Relaxed structures: Pa-3 RuTe2(100) on I-4 ZnIn2Te4(100)

2 cells of RuTe2(100) on 1 of ZnIn2Te4(100), with [010] along [010]; the film is strained by −3.5% and −4.1% in the plane and +2.1% along its normal. The learned potential PET-MAD placed the film on the substrate, for up to three pairs of terminations. DFT then relaxed up to 6 Å on each side of the interface, with the rest of the substrate held and the rest of the film rigid, and the same atoms of each slab alone.

The interface (16 In, 28 Ru, 88 Te and 8 Zn atoms), relaxed in r2SCAN+rVV10:
140
Lattice="6.1529 0 0 0 12.3832 0 0 0 61.44" pbc="T T F"
Te 4.676 10.902 6.936
Te 1.627 7.568 7.002
In 0.036 9.179 8.507
Zn 2.68 6.663 9.095
In 3.502 11.873 9.15
Te 1.449 4.566 10.084
Te 4.843 1.67 10.214
Te 4.487 7.923 10.445
Te 1.483 10.669 10.541
Zn 0.001 0.03 11.878
In 3.058 3.113 11.873
In 6.142 6.186 11.877
Te 4.524 10.746 13.179
Te 1.766 7.829 13.316
Te 1.31 1.637 13.498
Te 4.705 4.555 13.635
In 3.076 0 14.945
Zn 3.076 6.192 14.945
In 0 9.287 14.945
Te 1.447 4.555 16.256
Te 4.843 1.637 16.393
Te 4.387 7.829 16.574
Te 1.629 10.746 16.712
Zn 0 0 18.022
In 3.076 3.096 18.022
In 0 6.192 18.022
Te 4.524 10.746 19.332
Te 1.766 7.829 19.469
Te 1.31 1.637 19.651
Te 4.705 4.555 19.788
In 3.076 0 21.098
Zn 3.076 6.192 21.098
In 0 9.287 21.098
Te 1.447 4.555 22.409
Te 4.843 1.637 22.546
Te 4.387 7.829 22.727
Te 1.629 10.746 22.864
Zn 0 0 24.175
In 3.076 3.096 24.175
In 0 6.192 24.175
Te 4.524 10.746 25.485
Te 1.766 7.829 25.622
Te 1.31 1.637 25.804
Te 4.705 4.555 25.941
In 2.918 12.221 27.149
In 6.056 9.144 27.249
Zn 3.177 6.259 27.356
Te 4.531 1.728 28.355
Te 1.422 5.043 28.871
Te 1.572 10.636 29.037
Te 4.54 7.782 29.101
Zn 6.092 0.141 29.527
In 2.914 3.157 30.259
In 0.565 6.86 31.239
Te 0.761 1.542 31.538
Te 5.333 4.082 31.622
Te 2.164 10.809 33.005
Te 3.766 7.74 33.064
Te 3.764 1.472 33.168
Te 2.254 4.61 33.153
Ru 1.458 6.91 33.938
Ru 1.425 0.762 33.968
Ru 4.539 3.793 34.04
Ru 4.468 9.99 34.083
Te 5.295 6.149 34.785
Te 0.675 9.233 34.754
Te 5.278 12.307 34.837
Te 0.701 3.051 34.874
Te 2.211 6.149 36.341
Te 3.766 3.05 36.414
Te 3.757 9.223 36.371
Te 2.21 12.33 36.352
Ru 4.523 0.729 37.241
Ru 1.449 3.833 37.241
Ru 4.529 6.925 37.212
Ru 1.452 10.021 37.201
Te 0.686 1.511 38.09
Te 5.292 4.62 38.1
Te 0.689 7.706 38.073
Te 5.294 10.795 38.091
Te 3.76 1.516 39.632
Te 2.217 4.612 39.628
Te 3.76 7.707 39.632
Te 2.217 10.804 39.628
Ru 1.45 0.735 40.495
Ru 4.525 3.831 40.493
Ru 1.45 6.926 40.495
Ru 4.525 10.023 40.493
Te 0.684 3.051 41.356
Te 5.291 6.148 41.358
Te 0.684 9.243 41.356
Te 5.291 12.339 41.358
Te 3.761 3.052 42.906
Te 2.216 6.148 42.908
Te 3.761 9.244 42.906
Te 2.216 12.339 42.908
Ru 4.528 0.738 43.769
Ru 1.451 3.831 43.767
Ru 4.528 6.929 43.769
Ru 1.451 10.023 43.767
Te 0.684 1.516 44.634
Te 5.295 4.611 44.631
Te 0.684 7.707 44.634
Te 5.295 10.803 44.631
Te 3.76 1.516 46.18
Te 2.217 4.612 46.177
Te 3.76 7.707 46.18
Te 2.217 10.804 46.177
Ru 1.45 0.735 47.043
Ru 4.525 3.831 47.042
Ru 1.45 6.926 47.043
Ru 4.525 10.023 47.042
Te 0.684 3.051 47.904
Te 5.291 6.148 47.907
Te 0.684 9.243 47.904
Te 5.291 12.339 47.907
Te 3.761 3.052 49.455
Te 2.216 6.148 49.457
Te 3.761 9.244 49.455
Te 2.216 12.339 49.457
Ru 4.531 0.738 50.318
Ru 1.447 3.832 50.316
Ru 4.531 6.93 50.318
Ru 1.447 10.024 50.316
Te 0.668 1.544 51.16
Te 5.31 4.639 51.158
Te 0.668 7.736 51.16
Te 5.31 10.831 51.158
Te 3.765 1.542 52.777
Te 2.21 4.637 52.773
Te 3.765 7.734 52.777
Te 2.21 10.829 52.773
Ru 1.384 0.797 53.439
Ru 4.588 3.895 53.436
Ru 1.384 6.988 53.439
Ru 4.588 10.086 53.436
Te 0.702 3.052 54.526
Te 5.27 6.145 54.53
Te 0.702 9.243 54.526
Te 5.27 12.337 54.53

The strained slab of Pa-3 RuTe2(100) alone (28 Ru and 56 Te atoms), relaxed in r2SCAN+rVV10:
84
Lattice="6.1529 0 0 0 12.3832 0 0 0 34.56" pbc="T T F"
Te 3.766 1.513 6.559
Te 2.183 4.609 6.559
Te 3.766 7.705 6.559
Te 2.183 10.8 6.559
Ru 1.47 0.664 7.602
Ru 4.479 3.76 7.602
Ru 1.47 6.855 7.602
Ru 4.479 9.952 7.602
Te 0.682 3.006 8.301
Te 5.267 6.102 8.301
Te 0.683 9.198 8.3
Te 5.267 12.294 8.301
Te 3.747 3.012 9.882
Te 2.203 6.107 9.882
Te 3.747 9.203 9.882
Te 2.203 12.299 9.882
Ru 4.512 0.715 10.731
Ru 1.438 3.81 10.73
Ru 4.512 6.907 10.731
Ru 1.438 10.002 10.73
Te 0.671 1.492 11.6
Te 5.278 4.588 11.6
Te 0.671 7.683 11.6
Te 5.278 10.779 11.6
Te 3.747 1.496 13.143
Te 2.204 4.592 13.139
Te 3.747 7.687 13.143
Te 2.204 10.783 13.139
Ru 1.437 0.714 14.006
Ru 4.512 3.811 14.004
Ru 1.437 6.906 14.006
Ru 4.512 10.002 14.004
Te 0.671 3.031 14.866
Te 5.278 6.127 14.869
Te 0.671 9.223 14.866
Te 5.278 12.319 14.869
Te 3.748 3.032 16.417
Te 2.203 6.127 16.419
Te 3.748 9.223 16.417
Te 2.203 12.319 16.419
Ru 4.515 0.718 17.28
Ru 1.438 3.811 17.277
Ru 4.515 6.909 17.28
Ru 1.438 10.002 17.277
Te 0.671 1.495 18.144
Te 5.282 4.591 18.142
Te 0.671 7.687 18.144
Te 5.282 10.783 18.142
Te 3.747 1.496 19.691
Te 2.204 4.592 19.688
Te 3.747 7.687 19.691
Te 2.204 10.783 19.688
Ru 1.437 0.714 20.554
Ru 4.512 3.811 20.552
Ru 1.437 6.906 20.554
Ru 4.512 10.002 20.552
Te 0.671 3.031 21.415
Te 5.278 6.127 21.417
Te 0.671 9.223 21.415
Te 5.278 12.319 21.417
Te 3.748 3.032 22.965
Te 2.203 6.127 22.968
Te 3.748 9.223 22.965
Te 2.203 12.319 22.968
Ru 4.518 0.718 23.829
Ru 1.434 3.812 23.826
Ru 4.518 6.909 23.829
Ru 1.434 10.004 23.826
Te 0.655 1.524 24.671
Te 5.297 4.619 24.668
Te 0.655 7.715 24.671
Te 5.297 10.811 24.668
Te 3.752 1.522 26.288
Te 2.197 4.617 26.284
Te 3.752 7.713 26.288
Te 2.197 10.808 26.284
Ru 1.371 0.776 26.949
Ru 4.575 3.874 26.947
Ru 1.371 6.968 26.949
Ru 4.575 10.066 26.947
Te 0.689 3.031 28.037
Te 5.257 6.125 28.041
Te 0.689 9.223 28.037
Te 5.257 12.316 28.041
